Tetragonal Be2PAt from first principles

This crystal was derived from Zn2PAt (I-42d; itself a constructed crystal) by replacing Zn by Be.

How was it computed?
The geometry is from r2SCAN (our DFT code, 620 eV cutoff) under symmetry constraints. Single-point runs followed with the hybrid HSE06 (our DFT code). Values from PBEsol (our DFT code) follow a separate relaxation.

Computing times, on virtual CPUs of a shared AMD EPYC server
Method | k-points | One run
r2SCAN (our DFT code) | 6×6×6 | 66 s on 1 CPU
PBEsol (our DFT code) | 6×6×6 | 42 s on 1 CPU
LAK (VASP) | 6×6×6 | not given
TASK (VASP) | 6×6×6 | not given
HSE06 (our DFT code) | 3×3×3 | 51 s on 1 CPU
N12-SX (VASP) | 3×3×3 | not given
One run is the wall time to compute the 8-atom cell from scratch, at fixed geometry with those k-points, plus any analysis of its bands, orbitals and charges, which differs between methods.

The formation energy's elemental references include orthorhombic P. Spin-orbit coupling splits the 6p bands of At by 2 eV or more, so the gaps, masses and densities of states of a method without it are rough.

Where are the atoms?
The crystal is tetragonal (I-42d). Its primitive cell in POSCAR format:
Be2PAt
1.0
-2.7833 2.7833 5.4084
2.7833 -2.7833 5.4084
2.7833 2.7833 -5.4084
P Be At
2 4 2
Direct
0.75 0.25 0.5
0 0 0
0.7192 0.625 0.5942
0.375 0.9692 0.0942
0.0308 0.125 0.4058
0.875 0.2808 0.9058
0.25 0.75 0.5
0.5 0.5 0

Be has 2 At at 2.73 and 2 P at 2.13 Å.

What does the calculation predict?
Property | r2SCAN | HSE06 | PBEsol
Band gap (eV) | 1.79 | 2.14 | 1.23
Formation energy (eV/atom) | −0.344 | n/a | −0.229
Volume per atom (Å³) | 20.95 | n/a | 20.26
Mean static permittivity | 11.3 | n/a | n/a
Bulk modulus (GPa) | n/a | n/a | 56
Harmonic-mean electron mass (m_e) | 0.362 | n/a | 0.345

In r2SCAN the gap is direct; the valence edge is mainly P p and At p; the conduction edge is mainly Be p.

What is known of its stability?
At 0 K, r2SCAN finds no imaginary vibration at the zone centre.